Relaxed structures: Fm-3m RbCl(110) on C2/m Lu2Si2O7(010)

3 cells of RbCl(110) on 3 of Lu2Si2O7(010), with [1-10] along [001]; the film is strained by +2.1% and −0.7% in the plane and −0.8% along its normal. The learned potential PET-MAD placed the film on the substrate, for up to three pairs of terminations. DFT then relaxed up to 6 Å on each side of the interface, with the rest of the substrate held and the rest of the film rigid, and the same atoms of each slab alone.

The interface (24 Cl, 30 Lu, 105 O, 24 Rb and 30 Si atoms), relaxed in r2SCAN+rVV10:
213
Lattice="4.6994 0 0 0.4733 19.6547 0 0 0 53.76" pbc="T T F"
O 0.819 1.763 7.443
Lu 3.992 3.27 7.438
O 2.48 4.79 7.442
O 4.11 8.315 7.443
Lu 2.583 9.822 7.438
O 1.071 11.341 7.442
O 2.701 14.867 7.443
Lu 1.174 16.373 7.438
O 4.362 17.893 7.442
O 2.35 -0.002 8.827
Si 1.604 1.431 8.804
Si 1.688 5.116 8.802
O 0.942 6.55 8.827
Si 0.195 7.983 8.804
Si 4.979 11.668 8.802
O 4.232 13.101 8.827
Si 3.486 14.534 8.804
Si 3.571 18.219 8.802
O 2.877 2.465 8.969
O 0.416 4.083 8.964
O 1.468 9.016 8.969
O 3.707 10.634 8.964
O 4.759 15.568 8.969
O 2.298 17.186 8.964
O 0.687 1.53 10.171
O 2.605 5.016 10.171
O 3.977 8.082 10.171
O 1.196 11.568 10.171
O 2.568 14.633 10.171
O 4.487 18.119 10.171
Lu 3.998 3.276 10.652
Lu 2.589 9.828 10.652
Lu 1.181 16.379 10.652
Lu 4.698 0 11.559
Lu 3.289 6.551 11.559
Lu 1.88 13.103 11.559
O 3.292 1.712 11.976
O 4.698 4.839 11.977
O 1.883 8.264 11.976
O 3.289 11.391 11.977
O 0.475 14.816 11.976
O 1.88 17.942 11.977
O 1.165 0.741 13.311
Si 2.373 1.823 13.311
O 1.645 3.276 13.311
Si 0.917 4.728 13.311
O 2.125 5.811 13.311
O 4.456 7.292 13.311
Si 0.964 8.375 13.311
O 0.237 9.827 13.311
Si 4.208 11.28 13.311
O 0.716 12.362 13.311
O 3.047 13.844 13.311
Si 4.255 14.927 13.311
O 3.527 16.379 13.311
Si 2.8 17.831 13.311
O 4.007 18.914 13.311
O 3.3 1.722 14.65
O 4.69 4.83 14.65
O 1.892 8.273 14.65
O 3.281 11.382 14.65
O 0.483 14.825 14.65
O 1.872 17.933 14.65
Lu 0 0 14.995
Lu 3.291 6.552 14.995
Lu 1.882 13.103 14.995
Lu 3.995 3.276 15.995
Lu 2.586 9.827 15.995
Lu 1.178 16.379 15.995
O 0.695 1.554 16.34
O 2.596 4.997 16.34
O 3.985 8.106 16.34
O 1.187 11.549 16.34
O 2.577 14.657 16.34
O 4.478 18.1 16.34
O 2.35 0 17.679
Si 1.622 1.452 17.679
O 2.829 2.535 17.679
O 0.461 4.017 17.679
Si 1.669 5.099 17.679
O 0.941 6.552 17.679
Si 0.213 8.004 17.679
O 1.421 9.086 17.679
O 3.752 10.568 17.679
Si 4.959 11.651 17.679
O 4.232 13.103 17.679
Si 3.504 14.555 17.679
O 4.712 15.638 17.679
O 2.343 17.12 17.679
Si 3.551 18.203 17.679
O 0.695 1.554 19.018
O 2.596 4.997 19.018
O 3.985 8.106 19.018
O 1.187 11.549 19.018
O 2.577 14.657 19.018
O 4.478 18.1 19.018
Lu 3.995 3.276 19.362
Lu 2.586 9.827 19.362
Lu 1.178 16.379 19.362
Lu 0 0 20.363
Lu 3.291 6.552 20.363
Lu 1.882 13.103 20.363
O 3.3 1.722 20.707
O 4.69 4.83 20.707
O 1.892 8.273 20.707
O 3.281 11.382 20.707
O 0.483 14.825 20.707
O 1.872 17.933 20.707
O 1.165 0.741 22.046
Si 2.373 1.823 22.046
O 1.645 3.276 22.046
Si 0.917 4.728 22.046
O 2.125 5.811 22.046
O 4.456 7.292 22.046
Si 0.964 8.375 22.046
O 0.237 9.827 22.046
Si 4.208 11.28 22.046
O 0.716 12.362 22.046
O 3.047 13.844 22.046
Si 4.255 14.927 22.046
O 3.527 16.379 22.046
Si 2.8 17.831 22.046
O 4.007 18.914 22.046
O 3.302 1.717 23.379
O 4.688 4.835 23.379
O 1.898 8.274 23.378
O 3.278 11.389 23.381
O 0.486 14.817 23.381
O 1.866 17.932 23.378
Lu 0 -0.002 23.747
Lu 3.291 6.553 23.747
Lu 1.882 13.103 23.748
Lu 3.995 3.276 24.699
Lu 2.591 9.83 24.706
Lu 1.174 16.376 24.706
O 0.662 1.547 25.121
O 2.629 5.004 25.121
O 4 8.121 25.071
O 4.464 18.084 25.071
O 1.207 11.599 25.155
O 2.557 14.607 25.155
O 2.841 2.482 26.383
O 0.45 4.068 26.383
O 0.956 6.554 26.43
Si 0.205 7.99 26.434
O 1.459 9.046 26.382
O 3.742 10.629 26.385
O 4.722 15.576 26.385
O 2.306 17.16 26.383
Si 3.559 18.215 26.435
O 2.809 19.652 26.43
Si 1.581 1.431 26.477
Si 1.71 5.12 26.477
Si 0.307 11.672 26.522
Si 3.458 14.533 26.522
O 4.232 13.103 26.639
O 0.744 1.666 27.839
O 2.547 4.884 27.84
O 4.026 8.201 27.764
O 4.438 18.004 27.765
Lu 3.995 3.275 27.914
Lu 2.636 9.836 27.941
O 1.141 11.388 27.877
O 2.624 14.817 27.877
Lu 1.128 16.369 27.941
Rb 4.23 13.102 29.773
Rb 4.131 0.006 29.94
Rb 3.873 6.543 29.938
Cl 3.651 9.945 30.365
Cl 4.819 16.258 30.366
Cl 3.998 3.274 30.506
Cl 1.637 6.574 32.418
Cl 1.885 13.099 32.441
Cl 2.139 19.624 32.419
Rb 1.649 3.272 32.633
Rb 1.571 9.872 32.606
Rb 2.203 16.326 32.605
Cl 4 3.271 34.836
Rb 4.079 6.547 34.836
Cl 4.158 9.823 34.836
Rb 4.237 13.098 34.836
Cl 4.316 16.374 34.836
Rb 4.394 19.65 34.836
Rb 1.651 3.271 37.134
Cl 1.729 6.547 37.134
Rb 1.808 9.823 37.134
Cl 1.887 13.098 37.134
Rb 1.966 16.374 37.134
Cl 2.045 19.65 37.134
Cl 4 3.271 39.433
Rb 4.079 6.547 39.433
Cl 4.158 9.823 39.433
Rb 4.237 13.098 39.433
Cl 4.316 16.374 39.433
Rb 4.394 19.65 39.433
Rb 1.651 3.271 41.731
Cl 1.729 6.547 41.731
Rb 1.808 9.823 41.731
Cl 1.887 13.098 41.731
Rb 1.966 16.374 41.731
Cl 2.045 19.65 41.731
Rb 3.926 -0.001 44.064
Cl 3.997 3.274 44.085
Rb 4.084 6.551 44.064
Cl 4.155 9.826 44.085
Rb 4.242 13.103 44.064
Cl 4.313 16.378 44.085
Rb 1.645 3.271 46.243
Rb 1.802 9.823 46.243
Rb 1.96 16.374 46.243
Cl 1.738 6.545 46.261
Cl 1.896 13.097 46.261
Cl 2.054 19.649 46.261

The strained slab of Fm-3m RbCl(110) alone (24 Cl and 24 Rb atoms), relaxed in r2SCAN+rVV10:
48
Lattice="4.6994 0 0 0.4733 19.6547 0 0 0 30.24" pbc="T T F"
Cl 4.004 3.267 7.145
Cl 4.156 9.82 7.14
Cl 4.33 16.367 7.14
Rb 4.071 6.542 7.174
Rb 4.23 13.095 7.173
Rb 4.391 19.647 7.174
Rb 1.65 3.27 9.333
Cl 1.726 6.544 9.334
Rb 1.795 9.82 9.335
Cl 1.883 13.097 9.334
Rb 1.983 16.374 9.335
Cl 2.042 19.65 9.335
Cl 3.999 3.269 11.675
Rb 4.078 6.545 11.675
Cl 4.157 9.821 11.675
Rb 4.236 13.096 11.675
Cl 4.314 16.372 11.675
Rb 4.393 19.648 11.675
Rb 1.649 3.269 13.973
Cl 1.728 6.545 13.973
Rb 1.807 9.821 13.973
Cl 1.886 13.096 13.973
Rb 1.965 16.372 13.973
Cl 2.044 19.648 13.973
Cl 3.999 3.269 16.271
Rb 4.078 6.545 16.271
Cl 4.157 9.821 16.271
Rb 4.236 13.096 16.271
Cl 4.314 16.372 16.271
Rb 4.393 19.648 16.271
Rb 1.649 3.269 18.57
Cl 1.728 6.545 18.57
Rb 1.807 9.821 18.57
Cl 1.886 13.096 18.57
Rb 1.965 16.372 18.57
Cl 2.044 19.648 18.57
Cl 3.996 3.272 20.924
Rb 4.082 6.549 20.903
Cl 4.154 9.824 20.924
Rb 4.24 13.101 20.903
Cl 4.312 16.376 20.924
Rb 4.398 19.652 20.903
Rb 1.643 3.269 23.082
Cl 1.737 6.543 23.1
Rb 1.801 9.821 23.082
Cl 1.895 13.095 23.1
Rb 1.959 16.372 23.082
Cl 2.052 19.647 23.1
